Relaxed structures from a DFT study of EtNH2 adsorbed on α-quartz SiO2(0001) with 9.7 geminal silanols per nm²

They can include metastable forms and reference structures, such as a clean host or a free molecule. Learned potentials proposed many of the starting structures, and made any amorphous part.

A slab (C2H35NO84Si35), relaxed in r2SCAN+rVV10 with the first 56 atoms held:
157
Lattice="12.8783 0 0 -6.4392 11.153 0 0 0 30" pbc="T T F"
O 4.898 0.035 5
H 0.004 0.703 5.009
O 0.299 1.628 5
H 8.283 2.296 5.009
O 8.578 3.221 5
H 3.683 3.89 5.009
O 3.978 4.815 5
H -0.916 5.483 5.009
O -0.621 6.408 5
H 7.363 7.076 5.009
O 7.658 8.001 5
H 2.764 8.669 5.009
O 3.058 9.595 5
H -1.836 10.263 5.009
H 6.634 0.006 5.192
H 2.035 1.599 5.192
H 10.314 3.192 5.192
H 5.714 4.786 5.192
H 1.115 6.379 5.192
H -3.485 7.972 5.192
H 4.794 9.565 5.192
O 7.541 0.274 5.441
O 2.942 1.867 5.441
O -1.658 3.46 5.441
O 6.621 5.053 5.441
O 2.022 6.647 5.441
O -2.578 8.24 5.441
O 5.701 9.833 5.441
Si 4.106 0.968 6.098
Si -0.493 2.562 6.098
Si 7.786 4.155 6.098
Si 3.187 5.748 6.098
Si -1.413 7.341 6.098
Si 6.866 8.935 6.098
Si 2.267 10.528 6.098
O 9.677 0.513 6.697
O 5.077 2.107 6.697
O 0.478 3.7 6.697
O 8.757 5.293 6.697
O 4.157 6.887 6.697
O -0.442 8.48 6.697
O -5.042 10.073 6.697
O -0.869 1.538 7.291
O 7.41 3.131 7.291
O 2.81 4.724 7.291
O -1.789 6.317 7.291
O 6.49 7.911 7.291
O 1.891 9.504 7.291
O -2.709 11.097 7.291
Si 10.744 0.739 7.89
Si 6.144 2.333 7.89
Si 1.545 3.926 7.89
Si -3.054 5.519 7.89
Si 5.224 7.113 7.89
Si 0.625 8.706 7.89
Si -3.974 10.299 7.89
O 6.611 0.913 8.484
O 2.026 2.512 8.493
O 10.326 4.097 8.456
O 5.684 5.691 8.492
O 1.102 7.297 8.509
O -3.509 8.875 8.482
O 4.776 10.472 8.484
O 10.05 1.568 9.085
O 5.466 3.164 9.099
O 0.862 4.765 9.089
O 9.149 6.345 9.099
O 4.543 7.945 9.095
O -0.065 9.552 9.091
O -4.637 11.141 9.102
Si 1.761 1.482 9.71
Si 10.012 3.071 9.661
Si 5.409 4.657 9.705
Si 0.827 6.251 9.712
Si -3.777 7.843 9.695
Si 4.502 9.439 9.695
Si -0.095 11.044 9.707
O 8.545 3.321 10.274
O 4.918 0.133 10.427
O 0.298 1.69 10.371
O 3.953 4.845 10.378
O -0.632 6.459 10.377
O 7.641 8.035 10.358
O 3.051 9.639 10.375
O 7.503 0.128 10.809
O 2.894 1.728 10.84
O -1.756 3.28 10.814
O 6.54 4.9 10.836
O 1.96 6.463 10.849
O -2.635 8.088 10.814
O 5.646 9.675 10.811
Si 7.87 4.218 11.436
Si 4.193 1.067 11.537
Si -0.442 2.623 11.465
Si 3.246 5.752 11.517
Si -1.34 7.402 11.483
Si 6.937 8.976 11.469
Si 2.351 10.59 11.479
O 8.934 5.321 11.943
O 9.87 0.522 11.981
O 0.581 3.765 11.956
O 4.322 6.83 12.044
O -0.264 8.491 11.988
O -4.856 10.06 11.963
O 5.229 2.16 12.106
O 7.505 3.32 12.717
O 3.701 0.208 12.82
O -0.859 1.788 12.788
O 2.779 4.894 12.807
O -1.803 6.582 12.797
O 6.481 8.154 12.78
O 1.892 9.771 12.795
Si 10.775 0.878 13.276
Si 6.244 2.51 13.336
Si 1.46 4.085 13.278
Si -3.061 5.672 13.256
Si 5.259 7.229 13.305
Si 0.648 8.858 13.278
Si -3.977 10.427 13.272
O 6.959 1.207 13.998
O -2.328 4.422 13.978
O 6.034 6.024 14.044
O 1.388 7.623 14.01
O -3.225 9.192 14.001
O 5.081 10.776 13.983
H 6.54 0.334 14.134
H 1.602 1.884 14.064
O 1.964 2.792 14.093
H 10.147 3.55 14.155
O 0.58 5.085 14.235
H 5.715 5.098 14.217
H 7.926 6.373 14.247
H 0.978 6.742 14.159
H -3.628 8.314 14.166
H -1.246 9.561 14.241
H 4.675 9.903 14.161
H -5.901 11.055 14.24
O 1.487 0.132 14.27
H 8.893 1.561 14.268
O 9.848 1.758 14.295
H -0.372 4.885 14.268
O 8.884 6.567 14.257
H 3.381 7.963 14.28
O 4.336 8.149 14.301
O -0.292 9.755 14.279
O 5.54 3.474 14.413
H 4.92 3.105 15.202
H 4.326 0.682 15.334
H 3.087 2.697 15.769
N 3.99 2.532 16.211
C 4.24 1.085 16.347
H 6.362 1.337 16.652
H 3.393 0.575 16.817
C 5.516 0.833 17.123
H 3.988 2.978 17.122
H -0.704 10.919 17.161
H 5.427 1.197 18.15

A slab (C2H35NO84Si35), relaxed in r2SCAN+rVV10 with the first 56 atoms held:
157
Lattice="12.8783 0 0 -6.4392 11.153 0 0 0 30" pbc="T T F"
O 4.898 0.035 5
H 0.004 0.703 5.009
O 0.299 1.628 5
H 8.283 2.296 5.009
O 8.578 3.221 5
H 3.683 3.89 5.009
O 3.978 4.815 5
H -0.916 5.483 5.009
O -0.621 6.408 5
H 7.363 7.076 5.009
O 7.658 8.001 5
H 2.764 8.669 5.009
O 3.058 9.595 5
H -1.836 10.263 5.009
H 6.634 0.006 5.192
H 2.035 1.599 5.192
H 10.314 3.192 5.192
H 5.714 4.786 5.192
H 1.115 6.379 5.192
H -3.485 7.972 5.192
H 4.794 9.565 5.192
O 7.541 0.274 5.441
O 2.942 1.867 5.441
O -1.658 3.46 5.441
O 6.621 5.053 5.441
O 2.022 6.647 5.441
O -2.578 8.24 5.441
O 5.701 9.833 5.441
Si 4.106 0.968 6.098
Si -0.493 2.562 6.098
Si 7.786 4.155 6.098
Si 3.187 5.748 6.098
Si -1.413 7.341 6.098
Si 6.866 8.935 6.098
Si 2.267 10.528 6.098
O 9.677 0.513 6.697
O 5.077 2.107 6.697
O 0.478 3.7 6.697
O 8.757 5.293 6.697
O 4.157 6.887 6.697
O -0.442 8.48 6.697
O -5.042 10.073 6.697
O -0.869 1.538 7.291
O 7.41 3.131 7.291
O 2.81 4.724 7.291
O -1.789 6.317 7.291
O 6.49 7.911 7.291
O 1.891 9.504 7.291
O -2.709 11.097 7.291
Si 10.744 0.739 7.89
Si 6.144 2.333 7.89
Si 1.545 3.926 7.89
Si -3.054 5.519 7.89
Si 5.224 7.113 7.89
Si 0.625 8.706 7.89
Si -3.974 10.299 7.89
O 6.609 0.913 8.488
O 2.027 2.512 8.492
O 10.319 4.096 8.461
O 5.687 5.691 8.489
O 1.101 7.294 8.502
O -3.507 8.876 8.482
O 4.78 10.474 8.487
O 10.047 1.568 9.084
O 5.465 3.166 9.098
O 0.862 4.764 9.089
O 9.149 6.348 9.098
O 4.546 7.946 9.095
O -0.062 9.55 9.092
O -4.639 11.14 9.101
Si 1.761 1.482 9.709
Si 10.007 3.068 9.666
Si 5.41 4.659 9.702
Si 0.826 6.252 9.708
Si -3.774 7.844 9.696
Si 4.505 9.439 9.697
Si -0.093 11.042 9.709
O 8.541 3.312 10.287
O 4.918 0.123 10.43
O 0.3 1.695 10.37
O 3.953 4.851 10.373
O -0.633 6.459 10.371
O 7.647 8.041 10.364
O 3.053 9.64 10.372
O 7.506 0.127 10.81
O 2.895 1.722 10.838
O -1.759 3.278 10.816
O 6.541 4.903 10.832
O 1.96 6.471 10.84
O -2.632 8.089 10.816
O 5.647 9.672 10.817
Si 7.867 4.221 11.441
Si 4.194 1.063 11.536
Si -0.439 2.629 11.464
Si 3.247 5.763 11.508
Si -1.337 7.401 11.481
Si 6.94 8.976 11.476
Si 2.355 10.589 11.479
O 0.575 3.78 11.948
O 8.936 5.321 11.942
O 9.877 0.519 11.981
O 4.323 6.843 12.031
O -0.258 8.487 11.987
O -4.859 10.065 11.977
O 5.236 2.159 12.089
O 7.492 3.341 12.733
O 3.707 0.213 12.829
O -0.85 1.79 12.787
O 2.78 4.91 12.8
O -1.798 6.577 12.794
O 6.487 8.145 12.785
O 1.9 9.765 12.793
Si 10.785 0.877 13.274
Si 6.241 2.499 13.328
Si 1.469 4.087 13.266
Si -3.056 5.668 13.254
Si 5.255 7.226 13.299
Si 0.656 8.851 13.276
Si -3.964 10.422 13.278
O 6.972 1.194 13.968
O 2.001 2.788 14.044
O -2.324 4.416 13.973
O 6.019 6.008 14.031
O 1.396 7.615 14.005
O -3.204 9.18 13.988
O 5.091 10.776 13.983
H 6.547 0.328 14.127
H 1.598 1.902 14.063
H 10.151 3.544 14.151
O 0.588 5.072 14.241
H 5.679 5.098 14.221
H 7.935 6.367 14.249
H 0.986 6.735 14.159
H -3.61 8.306 14.16
H -1.237 9.556 14.239
H 4.681 9.905 14.162
O 1.515 0.113 14.303
H 8.9 1.557 14.26
O 9.855 1.757 14.292
H -0.365 4.876 14.265
O 8.892 6.562 14.259
H 3.38 7.96 14.279
O 4.337 8.145 14.3
O -0.282 9.747 14.279
H -5.874 11.041 14.279
O 5.509 3.428 14.423
H 4.858 2.98 15.116
H 3.496 1.499 15.696
N 3.911 2.315 16.139
H 3.14 2.965 16.252
H 6.376 1.277 16.563
H -1.261 11.15 16.775
C 5.593 0.904 17.224
C 4.515 1.949 17.43
H 4.945 2.856 17.86
H 3.759 1.58 18.133
H 6.046 0.624 18.174

A slab (C2H35NO84Si35), relaxed in r2SCAN+rVV10 with the first 56 atoms held:
157
Lattice="12.8783 0 0 -6.4392 11.153 0 0 0 30" pbc="T T F"
O 4.898 0.035 5
H 0.004 0.703 5.009
O 0.299 1.628 5
H 8.283 2.296 5.009
O 8.578 3.221 5
H 3.683 3.89 5.009
O 3.978 4.815 5
H -0.916 5.483 5.009
O -0.621 6.408 5
H 7.363 7.076 5.009
O 7.658 8.001 5
H 2.764 8.669 5.009
O 3.058 9.595 5
H -1.836 10.263 5.009
H 6.634 0.006 5.192
H 2.035 1.599 5.192
H 10.314 3.192 5.192
H 5.714 4.786 5.192
H 1.115 6.379 5.192
H -3.485 7.972 5.192
H 4.794 9.565 5.192
O 7.541 0.274 5.441
O 2.942 1.867 5.441
O -1.658 3.46 5.441
O 6.621 5.053 5.441
O 2.022 6.647 5.441
O -2.578 8.24 5.441
O 5.701 9.833 5.441
Si 4.106 0.968 6.098
Si -0.493 2.562 6.098
Si 7.786 4.155 6.098
Si 3.187 5.748 6.098
Si -1.413 7.341 6.098
Si 6.866 8.935 6.098
Si 2.267 10.528 6.098
O 9.677 0.513 6.697
O 5.077 2.107 6.697
O 0.478 3.7 6.697
O 8.757 5.293 6.697
O 4.157 6.887 6.697
O -0.442 8.48 6.697
O -5.042 10.073 6.697
O -0.869 1.538 7.291
O 7.41 3.131 7.291
O 2.81 4.724 7.291
O -1.789 6.317 7.291
O 6.49 7.911 7.291
O 1.891 9.504 7.291
O -2.709 11.097 7.291
Si 10.744 0.739 7.89
Si 6.144 2.333 7.89
Si 1.545 3.926 7.89
Si -3.054 5.519 7.89
Si 5.224 7.113 7.89
Si 0.625 8.706 7.89
Si -3.974 10.299 7.89
O 6.648 0.91 8.454
O 2.005 2.506 8.497
O 10.302 4.11 8.51
O 5.69 5.688 8.48
O 1.094 7.285 8.481
O -3.509 8.879 8.485
O 4.785 10.478 8.494
O 10.062 1.579 9.09
O 5.469 3.159 9.1
O 0.864 4.76 9.095
O 9.134 6.364 9.091
O 4.561 7.954 9.101
O -0.067 9.535 9.086
O -4.654 11.131 9.098
Si 1.729 1.47 9.708
Si 10.028 3.065 9.713
Si 5.424 4.657 9.695
Si 0.823 6.254 9.693
Si -3.776 7.856 9.707
Si 4.519 9.448 9.71
Si -0.106 11.038 9.659
O 4.865 0.135 10.268
O 0.273 1.656 10.383
O 8.569 3.271 10.377
O 3.965 4.853 10.361
O -0.626 6.455 10.377
O 7.674 8.094 10.426
O 3.055 9.655 10.369
O 7.442 0.095 10.812
O 2.859 1.708 10.841
O -1.718 3.277 10.85
O 6.567 4.904 10.811
O 1.97 6.496 10.805
O -2.618 8.093 10.81
O 5.652 9.692 10.841
Si 4.191 1.025 11.436
Si -0.433 2.565 11.521
Si 7.861 4.216 11.482
Si 3.261 5.8 11.467
Si -1.329 7.406 11.48
Si 6.952 9.031 11.536
Si 2.317 10.589 11.463
O 5.252 2.129 11.945
O 9.782 0.575 11.951
O 0.645 3.641 12.047
O 8.939 5.303 11.988
O 4.346 6.885 11.96
O -0.254 8.495 11.982
O -4.885 10.124 12.094
O 3.833 0.115 12.712
O -0.906 1.709 12.811
O 7.393 3.397 12.795
O 2.799 4.984 12.779
O -1.787 6.589 12.797
O 6.464 8.182 12.827
O 1.898 9.757 12.788
Si 10.65 0.902 13.278
Si 6.135 2.488 13.256
Si 1.583 4.051 13.304
Si -3.033 5.676 13.28
Si 5.225 7.247 13.272
Si 0.652 8.849 13.277
Si -3.885 10.486 13.332
O 6.871 1.242 13.982
O 2.364 2.853 14.048
O -2.292 4.443 14.017
O 5.972 6.005 13.994
O 1.395 7.594 13.985
O -3.204 9.196 14.049
H 4.357 9.855 14.064
O 4.7 10.769 14.111
H 6.47 0.368 14.158
H 8.807 1.707 14.247
H 2.06 1.91 14.183
O 9.76 1.908 14.222
H 4.24 3.193 14.24
H 10.172 3.562 14.156
H 5.567 5.128 14.158
H 7.95 6.38 14.242
H 0.989 6.721 14.162
H 3.302 7.87 14.245
H -3.613 8.315 14.152
O 5.2 3.383 14.255
H -0.301 4.777 14.277
O 0.655 4.964 14.302
O 8.903 6.575 14.274
O 4.25 8.103 14.271
H -1.226 9.538 14.282
O -0.271 9.733 14.298
O 1.843 0.337 14.367
H 1.196 0.013 15.164
H 0.24 2.312 15.738
H 5.83 10.677 15.798
H 11.489 1.834 16.235
N -6.153 10.82 16.263
C -0.371 2.008 16.588
H 6.991 9.949 16.71
C 0.196 0.764 17.245
H -0.397 2.836 17.296
H 1.204 0.957 17.62
H 12.455 0.476 18.102

A slab (C2H35NO84Si35), relaxed in r2SCAN+rVV10 with the first 56 atoms held:
157
Lattice="12.8783 0 0 -6.4392 11.153 0 0 0 30" pbc="T T F"
O 4.898 0.035 5
H 0.004 0.703 5.009
O 0.299 1.628 5
H 8.283 2.296 5.009
O 8.578 3.221 5
H 3.683 3.89 5.009
O 3.978 4.815 5
H -0.916 5.483 5.009
O -0.621 6.408 5
H 7.363 7.076 5.009
O 7.658 8.001 5
H 2.764 8.669 5.009
O 3.058 9.595 5
H -1.836 10.263 5.009
H 6.634 0.006 5.192
H 2.035 1.599 5.192
H 10.314 3.192 5.192
H 5.714 4.786 5.192
H 1.115 6.379 5.192
H -3.485 7.972 5.192
H 4.794 9.565 5.192
O 7.541 0.274 5.441
O 2.942 1.867 5.441
O -1.658 3.46 5.441
O 6.621 5.053 5.441
O 2.022 6.647 5.441
O -2.578 8.24 5.441
O 5.701 9.833 5.441
Si 4.106 0.968 6.098
Si -0.493 2.562 6.098
Si 7.786 4.155 6.098
Si 3.187 5.748 6.098
Si -1.413 7.341 6.098
Si 6.866 8.935 6.098
Si 2.267 10.528 6.098
O 9.677 0.513 6.697
O 5.077 2.107 6.697
O 0.478 3.7 6.697
O 8.757 5.293 6.697
O 4.157 6.887 6.697
O -0.442 8.48 6.697
O -5.042 10.073 6.697
O -0.869 1.538 7.291
O 7.41 3.131 7.291
O 2.81 4.724 7.291
O -1.789 6.317 7.291
O 6.49 7.911 7.291
O 1.891 9.504 7.291
O -2.709 11.097 7.291
Si 10.744 0.739 7.89
Si 6.144 2.333 7.89
Si 1.545 3.926 7.89
Si -3.054 5.519 7.89
Si 5.224 7.113 7.89
Si 0.625 8.706 7.89
Si -3.974 10.299 7.89
O 6.608 0.913 8.489
O 2.028 2.512 8.492
O 10.317 4.096 8.461
O 5.687 5.691 8.49
O 1.101 7.294 8.502
O -3.507 8.876 8.483
O 4.781 10.474 8.487
O 10.045 1.567 9.084
O 5.465 3.166 9.097
O 0.862 4.764 9.089
O 9.149 6.347 9.098
O 4.546 7.946 9.095
O -0.062 9.551 9.092
O -4.64 11.14 9.101
Si 1.76 1.482 9.709
Si 10.002 3.067 9.665
Si 5.409 4.659 9.702
Si 0.825 6.252 9.707
Si -3.775 7.844 9.696
Si 4.506 9.44 9.696
Si -0.094 11.043 9.71
O 8.536 3.31 10.286
O 4.917 0.125 10.431
O 0.298 1.697 10.368
O 3.952 4.851 10.37
O -0.635 6.458 10.37
O 7.646 8.04 10.363
O 3.054 9.64 10.371
O 7.505 0.125 10.812
O 2.893 1.722 10.839
O -1.765 3.276 10.815
O 6.539 4.902 10.835
O 1.959 6.472 10.841
O -2.634 8.088 10.816
O 5.647 9.673 10.817
Si 7.864 4.217 11.442
Si 4.191 1.063 11.539
Si -0.443 2.631 11.461
Si 3.246 5.762 11.507
Si -1.338 7.399 11.48
Si 6.94 8.976 11.476
Si 2.355 10.588 11.479
O 0.567 3.788 11.942
O 8.935 5.316 11.944
O 9.876 0.518 11.981
O 4.323 6.84 12.032
O -0.259 8.485 11.986
O -4.859 10.063 11.978
O 5.23 2.159 12.096
O 7.489 3.335 12.734
O 3.705 0.21 12.829
O -0.85 1.791 12.786
O 2.779 4.907 12.797
O -1.798 6.574 12.793
O 6.486 8.145 12.784
O 1.901 9.76 12.792
Si 10.786 0.876 13.273
Si 6.238 2.496 13.334
Si 1.467 4.082 13.258
Si -3.055 5.665 13.254
Si 5.256 7.225 13.3
Si 0.657 8.847 13.274
Si -3.965 10.419 13.281
O 6.966 1.19 13.973
H 1.58 1.893 14.039
O 2.001 2.771 14.015
O -2.322 4.415 13.975
O 6.021 6.009 14.033
O 1.396 7.609 14.002
O -3.204 9.178 13.99
O 5.091 10.775 13.981
H 6.544 0.321 14.117
H 10.153 3.542 14.153
O 0.592 5.059 14.246
H 5.685 5.096 14.22
H 7.935 6.365 14.248
H 0.986 6.73 14.157
H -3.61 8.303 14.162
H -1.232 9.556 14.244
H 4.681 9.904 14.16
O 1.51 0.107 14.305
H 8.902 1.556 14.263
O 9.857 1.756 14.293
H -0.362 4.866 14.269
O 8.893 6.559 14.259
H 3.381 7.96 14.278
O 4.337 8.144 14.3
O -0.278 9.745 14.278
H -5.879 11.032 14.278
O 5.514 3.432 14.428
H 4.858 3.022 15.137
H 3.302 1.766 15.698
N 3.868 2.454 16.185
H 6.087 0.912 16.426
H 3.228 3.214 16.39
H -1.788 11.047 16.599
C 5.261 0.657 17.091
C 4.43 1.881 17.419
H 5.052 2.647 17.887
H 5.674 0.214 17.997
H 3.639 1.621 18.132
